Relaxed structures: amorphous SiO2/HfO2 with an oxide layer of 50% Rb and 50% Y

Each slab has the added oxide between SiO2 below and HfO2 above. Learned potentials melted, quenched and relaxed it. DFT then relaxed only its middle, for up to 12 steps.

A slab (Hf24O104Rb4Si24Y4), relaxed in r2SCAN:
160
Lattice="10.5 0 0 0 10.5 0 0 0 29" pbc="T T F"
O 3.533 9.895 5.047
O 1.272 0.677 5.136
O 3.287 2.171 5.103
O 3.229 7.18 5.397
O 9.991 2.781 5.49
O 2.45 4.68 5.614
Si 2.821 0.724 5.65
O 9.232 0.253 5.839
O 5.011 3.895 5.791
Si 0.002 1.269 5.897
O 7.404 2.807 5.947
Si 3.462 3.5 6.01
Si 3.416 8.642 6.078
Si 2.376 6.126 6.308
Si 8.826 3.444 6.418
O 8.62 5.064 6.517
O 0.836 6.633 6.47
Si 6.089 3.212 6.794
O 1.993 8.897 6.874
O 4.726 8.61 7.011
O 7.237 9.408 6.965
Si 8.752 9.887 7.139
O 6.768 6.92 7.211
O 3.221 0.674 7.257
O 9.786 8.64 7.311
Si 0.744 7.982 7.4
O 0.48 1.343 7.457
O 5.498 1.942 7.617
O 3.233 3.182 7.609
Si 7.53 5.58 7.633
Si 6.188 8.374 7.629
O 6.457 4.384 7.846
O 3.021 6.167 7.823
O 9.069 2.975 7.96
Si 3.953 1.817 8.158
O 8.807 0.345 8.458
Si 9.789 1.639 8.517
O 1.2 7.635 8.932
O 8.372 5.925 8.969
O 6.236 8.437 9.224
Si 2.333 6.501 9.28
O 3.741 1.54 9.716
O 10.253 1.759 10.068
O 1.405 5.398 10.069
O 4.044 9.481 10.11
O 3.523 6.771 10.349
O 1.688 0.059 10.525
Si 5.59 9.112 10.54
Si 8.245 6.025 10.554
Si 3.272 0.285 10.669
O 9.824 9.666 10.744
Si 0.212 0.48 10.99
O 6.856 5.471 11.07
O 8.371 7.532 11.135
O 6.366 10.365 11.099
O 5.484 3.239 11.237
O 9.491 5.176 11.205
Si 0.504 5.776 11.369
O 0.397 7.371 11.669
O 5.455 7.941 11.698
Si 9.604 8.404 11.724
Si 4.209 6.923 11.822
Si 6.009 4.489 12.028
O 3.642 0.565 12.204
Y 5.614 1.453 12.306
O 0.147 0.942 12.541
O 4.717 5.462 12.471
O 1.069 4.997 12.662
O 3.213 7.33 13.006
Y 0.379 2.958 13.238
O 9.398 8.902 13.225
O 6.91 4.082 13.321
Rb 1.83 9.425 13.719
O 7.125 0.976 13.809
O 2.449 3.108 13.944
Y 2.715 5.472 14.061
Rb 7.967 6.601 14.2
O 9.228 2.576 14.445
Y 8.887 0.134 14.505
O 5.058 2.516 14.585
Hf 7.224 2.797 14.929
Si 3.547 2.805 15.134
O 1.347 6.784 15.165
Rb 5.473 9.838 15.207
O 8.21 8.922 15.82
O 3.377 4.265 15.926
O 3.094 1.475 15.952
O 9.674 5.566 16.316
O 7.828 1.326 16.359
O 7.222 4.154 16.406
Si 0.533 6.409 16.478
Rb 3.069 8.377 17.234
O 0.081 7.621 17.501
O 1.571 5.762 17.558
Hf 8.675 8.472 17.626
O 4.823 10.427 17.713
Hf 8.393 4.843 17.767
O 4.532 6.234 17.828
O 9.926 10.194 17.79
Hf 3.403 1.367 17.934
O 4.624 3.099 17.915
O 9.452 3.082 18.037
Hf 8.602 1.185 18.15
Hf 3.244 4.664 18.147
O 7.529 6.83 18.109
O 2.005 2.892 18.291
O 2.061 0.119 18.51
O 7.526 9.775 18.597
O 7.008 4.644 19.273
Hf 5.8 6.457 19.277
O 7.05 1.583 19.38
Hf 5.781 10.21 19.399
Hf 5.782 3.104 19.515
Hf 0.459 3.316 19.456
Hf 0.755 6.646 19.479
Hf 0.585 9.863 19.492
O 9.768 5.025 19.715
O 1.843 8.234 19.674
O 1.866 4.921 19.803
O 5.094 8.329 19.776
O 10.067 1.345 19.894
O 4.458 1.361 19.917
O 4.521 4.82 19.927
O 9.726 8.266 19.875
O 0.459 3.099 21.571
O 5.706 3.104 21.555
O 0.458 6.601 21.571
O 5.707 6.606 21.551
O 0.457 10.097 21.568
O 5.705 10.107 21.554
O 3.178 6.604 21.748
O 3.178 10.101 21.75
O 3.181 3.104 21.753
O 8.432 3.107 21.759
O 8.434 6.609 21.76
O 8.431 10.11 21.761
Hf 4.298 1.353 22.035
Hf 4.297 4.856 22.035
Hf 4.297 8.354 22.033
Hf 9.549 1.357 22.055
Hf 9.549 4.857 22.055
Hf 9.549 8.359 22.054
Hf 1.718 3.1 23.15
Hf 6.959 3.108 23.142
Hf 1.717 6.601 23.15
Hf 6.959 6.608 23.14
Hf 1.716 10.099 23.148
Hf 6.957 10.109 23.143
O 0.426 1.35 23.524
O 5.668 1.36 23.511
O 0.421 4.849 23.528
O 5.666 4.861 23.509
O 0.422 8.357 23.527
O 5.666 8.358 23.507
O 2.868 1.35 23.567
O 8.109 1.36 23.577
O 2.864 4.855 23.567
O 8.106 4.858 23.572
O 2.865 8.348 23.567
O 8.106 8.36 23.573

A slab (Hf24O104Rb4Si24Y4), relaxed in r2SCAN:
160
Lattice="10.5 0 0 0 10.5 0 0 0 29" pbc="T T F"
O 6.418 1.572 5.207
O 6.151 4.342 5.233
O 4.098 6.416 5.208
O 1.29 6.825 5.253
O 8.534 3.008 5.38
O 9.166 7.465 5.353
O 7.341 9.453 5.514
O 0.769 2.7 5.779
Si 6.956 3.012 5.777
O 10.021 4.987 5.842
Si 5.498 5.743 5.841
O 6.619 6.899 5.785
O 4.811 10.078 5.772
Si 2.75 7.057 5.947
Si 6.309 0.128 5.967
Si 10.364 6.546 5.983
Si 7.791 7.989 6.067
O 2.642 0.963 6.237
Si 9.867 3.431 6.188
O 2.774 8.665 6.178
Si 3.431 10.082 6.601
Si 2.055 2.389 6.735
O 3.116 3.634 6.756
O 5.06 5.32 7.347
O 2.64 6.227 7.341
O 6.863 2.955 7.41
O 6.517 0.387 7.552
O 10.346 6.828 7.594
Si 3.524 4.917 7.7
O 8.091 8.083 7.675
O 9.66 3.035 7.763
O 3.594 10.123 8.207
O 1.585 2.335 8.294
Si 6.589 1.735 8.437
Si 9.029 7.041 8.514
O 8.13 5.674 8.688
Si 0.353 3.222 8.932
O 3.424 4.546 9.255
O 0.892 4.728 9.329
O 7.79 1.065 9.441
O 5.163 1.268 9.396
O 6.57 3.231 9.613
Si 7.274 4.686 9.733
Si 4.124 10.369 9.667
O 9.303 7.709 9.945
O 2.541 6.847 10.099
Si 2.248 5.229 10.179
O 4.34 8.879 10.238
O 6.135 5.708 10.293
O 10.346 2.675 10.367
O 8.39 4.465 10.943
O 3.608 0.729 10.966
Si 7.79 0.722 11.002
Si 4.992 1.685 11.113
Si 3.379 7.832 11.096
Si 8.763 8.202 11.389
O 8.478 9.798 11.357
Si 9.338 3.246 11.531
O 6.254 0.763 11.614
O 2.343 4.807 11.709
Si 6.064 6.422 11.725
O 7.322 7.473 11.823
O 8.546 1.857 11.89
O 4.531 6.947 11.914
O 4.713 2.908 12.031
O 2.408 8.498 12.149
O 9.764 7.655 12.505
O 9.793 3.911 12.897
O 6.238 5.426 12.981
Rb 1.78 0.704 13.067
Y 3.98 4.649 13.176
Y 8.627 5.731 13.355
Y 1.318 7.365 13.743
Rb 7.074 2.456 14.142
O 2.651 5.797 14.524
O 10.116 6.466 14.813
O 3.963 3.505 15.159
O 1.874 8.82 15.159
O 7.943 5.027 15.317
O 3.545 0.404 15.519
O 0.601 3.776 15.607
Hf 2.518 4.743 16.245
Si 2.367 9.985 16.153
O 1.079 0.458 16.345
O 6.147 0.914 16.28
O 8.894 1.108 16.262
Hf 9.772 5.207 16.314
Hf 4.274 2.008 16.556
Hf 0.161 2.175 16.727
Rb 5.413 8.396 16.762
Si 7.541 0.743 17.079
O 2.435 2.861 17.231
Y 6.911 4.828 17.27
Rb 10.115 8.713 17.295
O 5.619 3.233 17.442
O 9.12 3.509 17.409
O 0.954 5.768 17.359
O 3.744 5.755 17.406
O 2.894 9.401 17.591
O 7.638 9.781 17.805
O 8.733 6.14 17.869
O 7.495 1.65 18.475
O 4.098 1.703 18.637
O 0.446 2.291 18.699
O 6.04 6.165 18.717
Hf 2.371 2.428 19.419
Hf 5.814 2.61 19.396
Hf 9.061 2.728 19.431
Hf 0.723 5.92 19.371
Hf 4.032 5.993 19.363
O 7.395 4.029 19.493
O 2.074 7.391 19.48
O 2.228 4.572 19.597
Hf 2.882 9.2 19.599
Hf 7.918 6.371 19.73
O 2.09 0.518 19.91
O 7.269 8.158 19.942
Hf 7.555 10.086 19.866
O 9.874 7.35 20.02
O 4.477 7.951 19.996
O 9.278 0.746 20.081
O 4.73 4.181 20.091
O 9.957 4.442 20.101
O 5.88 0.704 20.193
O 3.372 2.523 21.684
O 8.622 2.523 21.686
O 3.372 6.025 21.684
O 8.622 6.024 21.686
O 3.373 9.523 21.683
O 8.622 9.521 21.685
O 0.649 2.52 21.886
O 5.901 2.522 21.882
O 0.65 6.02 21.884
O 5.901 6.021 21.881
O 0.65 9.52 21.883
O 5.9 9.522 21.88
Hf 4.789 0.773 22.168
Hf 10.039 0.768 22.171
Hf 4.789 4.273 22.167
Hf 10.037 4.269 22.172
Hf 4.788 7.772 22.166
Hf 10.037 7.769 22.171
Hf 2.125 2.519 23.271
Hf 7.374 2.521 23.271
Hf 2.125 6.019 23.271
Hf 7.375 6.021 23.271
Hf 2.126 9.518 23.27
Hf 7.373 9.521 23.27
O 3.422 0.771 23.64
O 8.671 0.77 23.643
O 3.42 4.271 23.639
O 8.67 4.273 23.645
O 3.422 7.772 23.642
O 8.671 7.772 23.645
O 0.98 0.768 23.696
O 6.229 0.772 23.693
O 0.98 4.27 23.699
O 6.229 4.273 23.695
O 0.981 7.769 23.696
O 6.23 7.772 23.693

A slab (Hf24O104Rb4Si24Y4), relaxed in r2SCAN:
160
Lattice="10.5 0 0 0 10.5 0 0 0 29" pbc="T T F"
O 5.259 4.156 5.124
O 2.559 4.74 5.055
O 4.433 6.752 5.068
O 10.474 4.151 5.391
Si 4.066 5.213 5.502
O 2.59 8.597 5.501
O 5.955 1.586 5.609
O 5.133 9.379 5.564
O 7.864 3.404 5.802
O 10.284 9.016 5.779
Si 4.122 8.143 5.907
Si 6.244 3.152 5.989
Si 1.242 4.993 6.006
O 0.971 6.608 6.037
O 7.634 10.082 6.066
Si 6.064 0.06 6.223
Si 1.165 8.214 6.209
Si 9.262 3.897 6.466
Si 8.955 9.348 6.705
O 3.843 5.244 7.101
O 9.126 5.378 7.108
O 8.441 7.936 7.279
O 5.896 3.523 7.534
O 4.256 7.725 7.506
O 1.379 4.453 7.558
O 5.434 0.229 7.722
O 9.848 2.943 7.681
O 1.408 8.662 7.742
O 6.817 6.023 7.882
O 9.446 10.3 7.919
Rb 2.661 0.639 8.025
Si 8.358 6.497 7.958
Si 3.867 6.323 8.295
Si 6.134 4.733 8.596
Si 0.545 3.571 8.655
O 2.597 6.718 9.147
Si 5.896 0.174 9.335
O 4.838 5.497 9.303
Si 1.537 7.936 9.28
O 7.431 10.22 9.418
Si 8.983 0.264 9.457
O 1.53 2.61 9.464
O 8.722 6.675 9.485
O 7.143 4.271 9.708
O 10.302 4.581 9.661
O 5.508 1.635 9.913
O 8.967 1.769 9.979
O 1.969 9.228 10.112
O 0.48 7.127 10.213
O 5.064 9.632 10.284
Si 9.856 5.958 10.413
O 9.98 9.934 10.436
Si 1.863 2.477 11.142
Rb 6.556 6.873 11.143
O 3.511 2.781 11.223
Y 8.248 3.392 11.211
Si 0.925 9.927 11.214
O 1.593 0.894 11.367
Si 5.028 2.168 11.417
O 9.158 5.463 11.747
O 6.167 3.108 12.014
O 1.036 3.471 12.011
Si 5.117 9.775 11.964
O 6.735 9.523 12.288
O 4.825 0.841 12.356
O 0.889 9.106 12.552
O 4.034 8.883 12.708
Rb 3.03 5.173 12.858
O 6.524 7.567 13.685
Si 7.17 9.086 13.85
Y 2.289 9.037 14.174
O 8.736 8.891 14.346
O 2.528 0.688 14.701
O 6.527 10.206 14.75
Rb 9.709 4.775 14.896
O 6.961 5.25 14.9
Si 6.156 6.646 14.961
O 4.617 6.071 15.166
Y 4.728 0.456 15.436
O 0.291 10.259 15.38
Si 9.78 8.98 15.601
Si 1.33 0.979 15.734
O 0.403 7.776 15.685
O 3.786 8.978 15.727
O 0.542 2.355 15.859
O 4.148 2.719 15.954
O 7.032 2.781 15.977
Hf 5.618 4.124 16.025
O 6.598 7.679 16.13
O 9.157 8.964 17.124
Y 3.902 7.355 17.163
O 1.917 0.815 17.354
O 5.759 5.749 17.536
O 1.919 6.105 17.528
O 5.394 0.763 17.553
O 9.139 3.685 17.576
O 9.114 1.136 17.691
O 2.106 3.394 17.812
O 9.066 6.451 17.786
Hf 7.51 2.415 17.868
Hf 0.26 2.499 17.932
Hf 0.469 7.494 17.895
Hf 3.785 2.301 18.012
O 5.554 3.304 17.951
Hf 7.247 7.481 17.98
O 2.276 8.607 18.123
O 5.299 8.421 18.447
Hf 9.086 10.26 19.121
Hf 2.118 4.938 19.205
Hf 9.088 4.99 19.21
O 7.51 9.068 19.21
Hf 1.897 10.185 19.183
Hf 5.689 10.174 19.195
Hf 5.531 4.84 19.328
O 0.164 9.043 19.301
O 7.423 3.794 19.421
O 3.734 0.738 19.546
O 0.29 3.851 19.476
O 7.285 1.05 19.596
O 0.377 1.098 19.591
O 3.803 3.632 19.574
O 3.835 6.189 19.615
O 7.236 6.304 19.687
O 0.392 6.354 19.654
O 2.063 5.144 21.323
O 5.564 5.144 21.323
O 9.065 5.144 21.322
O 2.064 10.393 21.325
O 5.563 10.393 21.325
O 9.066 10.393 21.325
O 2.064 2.418 21.517
O 5.564 2.419 21.519
O 9.062 2.419 21.517
O 2.063 7.67 21.515
O 5.564 7.67 21.518
O 9.063 7.67 21.517
Hf 0.312 1.304 21.806
Hf 3.813 1.304 21.808
Hf 7.313 1.304 21.808
Hf 0.313 6.554 21.805
Hf 3.813 6.555 21.805
Hf 7.313 6.555 21.806
Hf 2.064 3.89 22.906
Hf 5.564 3.891 22.906
Hf 9.063 3.891 22.906
Hf 2.064 9.14 22.907
Hf 5.564 9.14 22.908
Hf 9.065 9.14 22.908
O 0.313 2.743 23.329
O 3.814 2.743 23.332
O 7.313 2.742 23.335
O 0.312 5.185 23.279
O 3.813 5.184 23.279
O 7.315 5.184 23.279
O 0.314 7.992 23.331
O 3.813 7.992 23.331
O 7.314 7.992 23.333
O 0.314 10.435 23.282
O 3.813 10.434 23.283
O 7.313 10.433 23.282

A slab (Hf24O104Rb4Si24Y4), relaxed in r2SCAN:
160
Lattice="10.5 0 0 0 10.5 0 0 0 29" pbc="T T F"
O 8.712 0.802 5.07
O 3.571 0.845 5.237
O 0.924 1.578 5.185
O 3.072 6.178 5.226
O 9.361 3.34 5.312
O 2.744 3.464 5.326
O 8.337 8.736 5.511
O 6.132 10.405 5.468
Si 9.87 1.815 5.649
O 0.664 5.128 5.633
O 8.807 6.131 5.721
O 4.128 8.732 5.696
Si 2.43 1.911 5.754
Si 7.721 10.218 5.813
Si 2.249 4.91 5.874
Si 4.583 10.281 5.995
Si 9.651 4.77 6.056
Si 3.612 7.319 6.282
Si 8.448 7.494 6.552
O 4.711 6.505 7.16
O 7.008 7.413 7.246
O 9.931 1.533 7.253
O 2.352 7.602 7.292
O 2.51 1.845 7.381
O 7.852 10.403 7.426
O 2.392 4.998 7.499
O 4.439 0.126 7.598
O 9.295 4.494 7.628
O 9.434 7.773 7.83
O 7.606 2.42 7.922
O 6.715 4.896 8.01
Si 6.062 6.389 8.021
Si 8.604 1.15 8.107
Si 2.115 6.365 8.331
Si 3.667 1.329 8.399
Si 7.96 3.932 8.381
O 4.771 2.489 8.776
O 0.872 9.129 8.99
O 0.682 6.479 9.071
Si 10.359 7.869 9.094
O 5.827 6.978 9.479
O 2.853 0.468 9.574
O 3.11 6.481 9.633
O 9.007 0.884 9.664
O 8.208 4.027 9.999
Si 1.801 9.893 10.086
Rb 6.068 0.817 10.414
O 9.467 8 10.437
Si 9.9 0.975 11.03
Si 5.926 6.748 11.042
O 2.585 8.761 10.964
O 0.706 0.034 11.085
Si 3.047 7.224 11.056
O 10.479 2.483 11.266
O 6.367 5.264 11.447
Si 7.863 4.569 11.503
O 7.038 7.8 11.588
O 4.535 7.189 11.733
Si 8.632 7.485 11.704
O 8.829 5.883 11.899
O 8.964 0.407 12.23
O 2.106 6.484 12.161
O 2.45 2.065 12.277
O 3.705 4.31 12.429
Si 0.953 2.662 12.566
O 7.884 3.467 12.64
O 5.119 1.988 12.764
Si 3.76 2.755 12.962
O 9.041 8.367 13.002
O 1.148 4.247 13.099
Si 2.514 5.2 13.079
Si 8.832 9.927 13.553
O 0.303 1.912 13.791
Y 6.88 2.105 14.039
O 7.353 10.403 14.075
O 2.977 5.676 14.546
Rb 5.599 7.309 14.543
O 3.435 2.836 14.597
Rb 0.263 7.145 14.806
Rb 2.103 0.151 14.938
O 9.682 9.916 14.918
Y 10.434 3.258 15.434
O 8.34 2.613 15.65
O 5.582 4.644 15.741
Hf 3.645 4.23 15.944
O 6.034 1.38 16.158
Y 7.902 10.467 16.327
O 9.517 5.125 16.364
O 0.806 1.742 16.602
O 1.664 4.496 16.581
O 6.712 8.708 16.662
Y 7.471 4.309 16.768
O 4.037 3.172 17.783
Hf 0.431 5.312 17.92
Hf 5.477 1.63 17.998
O 1.703 7.036 17.961
O 4.332 10.337 18.05
O 4.488 7.112 18.082
O 9.545 10.218 18.106
O 9.694 7.078 18.165
O 1.64 10.222 18.229
Hf 5.634 8.727 18.302
Hf 0.401 1.407 18.397
O 10.036 3.375 18.352
O 7.084 2.798 18.491
O 6.854 0.178 18.577
Hf 0.599 8.566 18.659
O 7.573 5.233 18.872
O 1.967 4.947 19.368
Hf 3.201 6.78 19.545
O 7.212 8.368 19.596
O 1.94 1.8 19.651
Hf 3.258 3.448 19.688
Hf 8.548 3.504 19.683
Hf 8.454 6.784 19.68
Hf 8.342 10.168 19.748
Hf 3.114 10.366 19.686
O 9.364 1.534 20.091
O 4.501 1.625 20.084
O 1.997 8.517 20.052
O 4.383 5.112 20.195
O 9.731 5.183 20.204
O 9.727 8.647 20.219
O 4.48 8.733 20.171
O 3.262 3.365 21.812
O 8.517 3.383 21.811
O 3.268 6.854 21.818
O 8.52 6.882 21.81
O 3.261 10.377 21.821
O 8.514 10.371 21.819
O 0.539 3.376 22.013
O 5.791 3.374 21.999
O 0.547 6.877 22.01
O 5.793 6.87 22.001
O 0.54 10.373 22.026
O 5.786 10.375 22.015
Hf 4.67 1.625 22.302
Hf 9.928 1.626 22.304
Hf 4.671 5.12 22.296
Hf 9.927 5.128 22.297
Hf 4.679 8.62 22.299
Hf 9.927 8.623 22.309
Hf 2.011 3.372 23.4
Hf 7.255 3.378 23.392
Hf 2.01 6.868 23.402
Hf 7.261 6.873 23.392
Hf 2.012 10.372 23.409
Hf 7.258 10.375 23.4
O 0.86 1.626 23.834
O 3.301 1.625 23.778
O 6.108 1.631 23.825
O 8.547 1.632 23.766
O 0.858 5.126 23.83
O 3.301 5.111 23.772
O 6.106 5.125 23.821
O 8.548 5.133 23.762
O 0.862 8.618 23.839
O 3.303 8.616 23.766
O 6.112 8.621 23.823
O 8.55 8.624 23.775

A slab (Hf24O104Rb4Si24Y4), relaxed in r2SCAN:
160
Lattice="10.5 0 0 0 10.5 0 0 0 29" pbc="T T F"
O 4.519 5.859 5.029
O 4.384 8.617 5.13
O 6.736 7.377 5.168
O 4.951 3.143 5.363
O 8.844 5.83 5.506
O 5.227 0.574 5.565
Si 5.155 7.275 5.552
O 8.979 3.137 5.705
O 2.621 10.382 5.817
O 0.638 4.596 5.962
Si 4.517 4.554 6.02
Si 4.161 9.939 6.037
Si 8.043 7.101 6.102
O 8.569 0.456 6.211
Si 9.541 4.578 6.221
O 9.036 8.365 6.164
O 1.422 2.11 6.272
Si 5.426 1.963 6.38
Si 8.461 1.982 6.727
O 3.075 4.313 6.713
Si 1.624 3.633 6.827
Si 1.598 0.597 6.853
O 6.899 2.22 6.946
Si 9.264 9.726 7.001
O 0.322 10.137 7.046
O 5.689 4.797 7.127
O 5.017 7.252 7.178
O 7.51 6.721 7.6
O 4.508 1.939 7.734
O 4.37 9.854 7.676
O 9.303 4.631 7.855
Si 6.006 6.187 7.899
O 9.339 2.092 8.108
O 2.257 0.732 8.332
O 1.1 3.578 8.38
Si 3.866 0.668 8.518
O 8.564 9.489 8.468
Si 10.008 3.449 8.74
Rb 1.619 6.471 9.431
Si 8.296 8.231 9.443
O 5.714 6.173 9.478
O 9.405 7.249 9.783
O 4.039 8.251 9.997
O 6.805 8.415 9.962
O 4.248 0.576 10.057
O 9.822 3.512 10.311
Si 5.422 7.588 10.338
Rb 7.017 4.067 11.043
O 4.617 3.067 11.054
Si 4.505 1.557 11.387
O 0.976 4.842 11.85
Si 10.441 3.582 11.884
O 5.386 7.376 11.943
Y 3.146 8.975 11.946
O 2.327 7.04 12.023
O 5.756 0.796 12.139
O 0.803 2.222 12.103
O 3.216 1.145 12.328
O 1.284 10.053 12.582
O 10.354 7.127 12.683
O 9.211 3.761 12.849
Si 1.19 6.2 12.797
Si 1.67 1.096 12.887
O 7.809 7.55 12.853
Si 6.306 7.123 13.3
Rb 3.751 4.221 13.415
Si 6.285 1.027 13.701
O 6.228 5.584 13.689
Si 9.166 7.405 13.729
O 7.651 0.165 13.903
O 6.419 2.589 13.974
O 3.373 9.006 14.117
O 1.514 5.809 14.298
O 5.802 8.166 14.405
O 9.532 8.883 14.378
O 1.669 1.29 14.5
Y 7.797 4.249 14.479
O 5.199 0.292 14.664
O 9.062 6.24 14.83
Y 1.315 9.344 14.954
Si 4.74 9.263 14.969
Si 8.596 10.088 15.091
O 9.662 0.727 15.478
Y 0.373 5.836 16.228
O 0.77 3.634 16.319
O 7.882 9.376 16.336
Hf 0.728 1.67 16.35
O 1.079 7.859 16.395
O 7.73 4.051 16.533
O 4.497 9.082 16.518
O 1.343 10.327 16.928
Rb 4.531 3.808 16.977
O 2.126 5.385 17.873
O 2.286 2.201 17.952
O 9.684 7.341 18.027
O 9.921 2.115 18.083
O 6.258 7.328 18.105
O 6.439 2.299 18.158
O 9.829 4.758 18.236
Hf 7.969 8.566 18.191
Hf 8.151 3.377 18.276
Hf 0.873 8.769 18.254
Hf 1.067 3.793 18.54
O 2.803 8.039 18.512
Hf 4.719 8.768 18.451
O 9.464 9.817 18.773
O 6.598 9.816 18.996
O 4.252 0.085 19.108
O 4.454 5.219 19.436
O 7.714 4.888 19.58
Hf 2.727 6.3 19.63
Hf 2.757 1.247 19.685
Hf 6.08 1.169 19.672
Hf 9.732 6.183 19.737
O 1.267 10.375 19.654
Hf 9.961 0.942 19.778
Hf 6.149 6.155 19.774
O 8.093 1.974 20.129
O 1.058 5.075 20.134
O 8.04 7.499 20.144
O 0.819 7.59 20.088
O 0.976 2.397 20.221
O 4.621 7.656 20.229
O 4.462 2.314 20.262
O 2.753 6.4 21.834
O 6.246 6.396 21.838
O 9.745 6.397 21.835
O 2.756 1.144 21.859
O 6.248 1.142 21.86
O 9.743 1.142 21.861
O 2.753 3.671 22.044
O 9.749 3.668 22.05
O 2.755 8.927 22.032
O 6.258 8.925 22.035
O 9.753 8.925 22.033
O 6.248 3.668 22.055
Hf 1.001 2.556 22.342
Hf 4.5 2.553 22.346
Hf 7.998 2.554 22.348
Hf 1.004 7.811 22.313
Hf 4.505 7.808 22.314
Hf 8.003 7.807 22.317
Hf 2.752 5.149 23.423
Hf 6.248 5.149 23.43
Hf 9.75 5.148 23.425
Hf 2.756 10.386 23.437
Hf 6.255 10.386 23.439
Hf 9.753 10.386 23.438
O 1.002 1.182 23.812
O 4.502 1.18 23.821
O 7.998 1.183 23.822
O 1 6.44 23.785
O 4.498 6.44 23.792
O 7.998 6.441 23.793
O 1.002 4.001 23.859
O 4.497 3.998 23.867
O 8.001 4.001 23.865
O 1.005 9.238 23.851
O 4.506 9.236 23.851
O 8.007 9.237 23.856

A slab (Hf24O104Rb4Si24Y4), relaxed in r2SCAN:
160
Lattice="10.5 0 0 0 10.5 0 0 0 29" pbc="T T F"
O 7.79 6.24 5.106
O 10.41 6.859 5.097
O 4.939 6.402 5.158
O 6.233 4.165 5.332
O 9.533 4.225 5.437
O 2.525 7.428 5.481
O 0.733 9.463 5.468
O 2.498 0.951 5.646
O 7.831 2.153 5.728
Si 6.339 5.727 5.662
Si 9.263 5.832 5.689
O 10.414 1.648 5.753
Si 0.988 7.881 5.817
O 5.089 1.95 5.89
Si 1.001 0.464 6.094
Si 6.422 2.822 6.199
Si 9.294 2.764 6.162
Si 3.802 6.824 6.273
Si 3.625 1.691 6.558
O 2.949 3.075 7.045
O 4.55 7.909 7.239
O 3.467 5.588 7.307
O 6.349 5.993 7.268
O 9.305 6.053 7.313
O 0.857 7.606 7.419
O 0.977 0.293 7.7
O 1.061 4.887 7.656
O 7.126 8.416 7.743
O 3.947 0.714 7.792
O 9.174 3.035 7.786
O 6.599 3.22 7.786
Si 2.572 4.368 7.919
Si 0.24 6.236 8.049
Si 5.906 7.375 7.973
O 9.079 9.995 8.432
O 6.504 0.295 8.536
Si 7.905 3.385 8.763
Si 7.565 9.588 8.762
Si 0.142 10.344 8.978
Si 4.892 0.476 9.052
O 2.751 4.036 9.455
O 5.586 7.197 9.534
O 7.649 4.747 9.62
O 0.363 6.42 9.655
O 1.218 9.406 9.761
O 4.106 9.735 9.78
O 4.872 1.796 9.998
O 8.322 2.413 10.032
O 10.429 0.961 10.089
O 7.394 8.931 10.277
Si 2.681 9.26 10.562
O 2.622 7.628 10.723
Si 9.738 2.198 10.849
O 0.483 3.295 10.815
Si 1.989 3.898 10.867
Si 6.323 7.779 10.857
Si 1.23 6.775 11.043
O 5.466 4.19 11.086
Si 7.017 4.832 11.146
Si 4.716 2.75 11.308
O 7.016 6.441 11.504
O 1.891 5.333 11.566
O 3.114 3.017 11.683
O 2.779 10.079 11.942
O 5.407 8.408 11.986
Rb 9.423 9.471 12.139
O 0.362 7.345 12.206
O 7.766 4.104 12.34
O 9.424 1.787 12.351
O 5.33 1.914 12.541
Y 4.802 10.211 12.95
Rb 4.141 6.125 13.245
Y 7.503 2.146 13.402
Rb 1.403 1.681 13.588
O 6.915 10.477 13.617
Rb 9.251 6.059 13.937
O 9.3 8.858 14.89
O 3.886 9.84 14.964
O 8.532 1.266 15.238
O 6.712 3.165 15.244
Hf 7.701 9.867 15.331
O 6.164 8.44 15.381
O 4.446 4.73 15.825
Si 4.667 8.695 15.883
O 4.39 2.095 15.967
O 3.669 7.426 15.979
Y 0.616 8.87 16.025
O 1.453 0.656 16.069
Si 5.322 3.416 16.072
O 0.573 6.767 16.373
Hf 3.33 0.62 16.779
Hf 7.82 2.093 16.931
O 7.032 0.281 17.136
Hf 3.671 5.927 17.326
O 4.675 9.519 17.301
O 6.114 3.521 17.535
O 9.737 2.13 17.575
O 9.815 9.736 17.626
O 2.123 4.524 17.779
O 9.233 4.691 17.846
O 2.076 9.613 17.785
Hf 0.452 5.84 18.074
Hf 0.63 0.782 18.168
O 5.305 6.199 18.203
O 2.538 1.718 18.282
Y 7.45 6.102 18.409
O 7.327 8.268 18.477
O 2.3 6.935 18.69
Hf 5.978 9.928 18.916
O 5.223 1.293 19.013
O 9.658 7.043 19.049
O 7.736 2.214 19.076
Hf 9.109 8.907 19.344
Hf 9.364 3.307 19.425
Hf 5.885 3.041 19.54
Hf 2.22 3.35 19.451
Hf 2.403 8.706 19.512
O 0.508 2.085 19.743
O 4.083 4.065 19.844
O 0.591 4.635 19.92
O 4.146 9.529 19.92
O 0.602 9.77 19.906
O 7.528 4.585 19.982
O 7.657 10.157 20.04
O 2.335 3.341 21.615
O 5.833 3.339 21.615
O 9.334 3.34 21.617
O 2.332 8.59 21.617
O 5.834 8.59 21.619
O 9.334 8.59 21.619
O 2.335 0.615 21.811
O 5.837 0.615 21.811
O 9.334 0.614 21.816
O 2.337 5.866 21.809
O 5.834 5.865 21.812
O 9.335 5.863 21.815
Hf 0.586 4.752 22.1
Hf 4.085 4.751 22.1
Hf 7.583 4.752 22.1
Hf 0.585 10.001 22.103
Hf 4.085 10.002 22.1
Hf 7.584 10.001 22.105
Hf 2.336 2.088 23.198
Hf 5.835 2.086 23.199
Hf 9.335 2.086 23.2
Hf 2.336 7.335 23.199
Hf 5.834 7.336 23.201
Hf 9.336 7.336 23.201
O 0.585 0.939 23.626
O 4.086 0.939 23.625
O 7.584 0.939 23.63
O 0.585 3.378 23.57
O 4.084 3.379 23.572
O 7.581 3.378 23.571
O 0.588 6.186 23.625
O 4.085 6.188 23.628
O 7.583 6.189 23.625
O 0.585 8.626 23.573
O 4.081 8.629 23.57
O 7.584 8.628 23.576
